Relaxed crystal structures

NdFeGe2 (P21/m), relaxed in r2SCAN:
{"group": "P2_1/m", "cell": {"a": 4.397, "b": 4.266, "c": 8.48, "beta": 104.31}, "sites": [["Nd", "2e", 0.1257, 0.25, 0.2125], ["Fe", "2e", 0.3646, 0.25, 0.6233], ["Ge", "2e", 0.4403, 0.25, 0.9074], ["Ge", "2e", 0.7913, 0.25, 0.4997]]}

NdFeGe2 (Cmcm), no spin, relaxed in r2SCAN:
{"group": "Cmcm", "cell": {"a": 4.263, "b": 16.591, "c": 4.233}, "sites": [["Nd", "4c", 0, 0.1084, 0.25], ["Fe", "4c", 0, 0.3167, 0.25], ["Ge", "4c", 0, 0.4536, 0.25], ["Ge", "4c", 0, 0.7502, 0.25]]}

NdFeGe2 (P21/m), relaxed in LDA:
{"group": "P2_1/m", "cell": {"a": 4.323, "b": 4.157, "c": 8.092, "beta": 104.18}, "sites": [["Nd", "2e", 0.1175, 0.25, 0.2087], ["Fe", "2e", 0.379, 0.25, 0.609], ["Ge", "2e", 0.437, 0.25, 0.8979], ["Ge", "2e", 0.8134, 0.25, 0.5012]]}

CaPdGe2 (Cmcm), relaxed in r2SCAN:
{"group": "Cmcm", "cell": {"a": 4.305, "b": 18.548, "c": 4.043}, "sites": [["Ca", "4c", 0, 0.1053, 0.25], ["Pd", "4c", 0, 0.3289, 0.25], ["Ge", "4c", 0, 0.4615, 0.25], ["Ge", "4c", 0, 0.7524, 0.25]]}
